Relaxed surfaces of RbNi2P2 (I4/mmm)

Miller indices refer to the conventional cell with roughly a = 3.9 Å, c = 13.1 Å. A slab's termination, or an adsorbate's site, needn't be the most stable one. Unless it was free, the lattice is the bulk crystal's, which may come from another functional.

A (001) slab (8 Ni, 8 P and 4 Rb atoms), relaxed in r2SCAN:
20
Lattice="5.4814 0 0 0 5.4814 0 0 0 28.9893" pbc="T T F"
Rb 0 0 8.267
P 2.741 0 10.168
P 0 2.741 10.168
Ni 1.376 1.376 11.23
Ni 4.106 1.376 11.23
Ni 1.376 4.106 11.23
Ni 4.106 4.106 11.23
P 0 0 12.266
P 2.741 2.741 12.294
Rb 2.741 0 14.495
Rb 0 2.741 14.495
P 0 0 16.696
P 2.741 2.741 16.723
Ni 1.365 1.365 17.76
Ni 4.116 1.365 17.76
Ni 1.365 4.116 17.76
Ni 4.116 4.116 17.76
P 2.741 0 18.821
P 0 2.741 18.821
Rb 2.741 2.741 20.723

A (001) slab (8 Ni, 8 P and 4 Rb atoms), relaxed in r2SCAN with the first 8 atoms held:
20
Lattice="3.876 0 0 0 7.7519 0 0 0 26.7734" pbc="T T F"
Rb 0 0 12.279
Rb 0 3.876 12.279
P 1.938 1.938 14.495
P 1.938 5.814 14.495
Ni 1.938 0 15.551
Ni 0 1.938 15.551
Ni 1.938 3.876 15.551
Ni 0 5.814 15.551
P 0.44 3.412 8.145
P 3.436 7.288 8.145
Ni 3.453 1.567 8.996
Ni 2.371 3.848 9.016
Ni 0.423 5.443 8.996
Ni 1.505 7.724 9.016
P 1.526 1.98 9.932
P 2.35 5.856 9.932
P 0 0 16.638
P 0 3.876 16.638
Rb 1.938 1.938 18.562
Rb 1.938 5.814 18.562
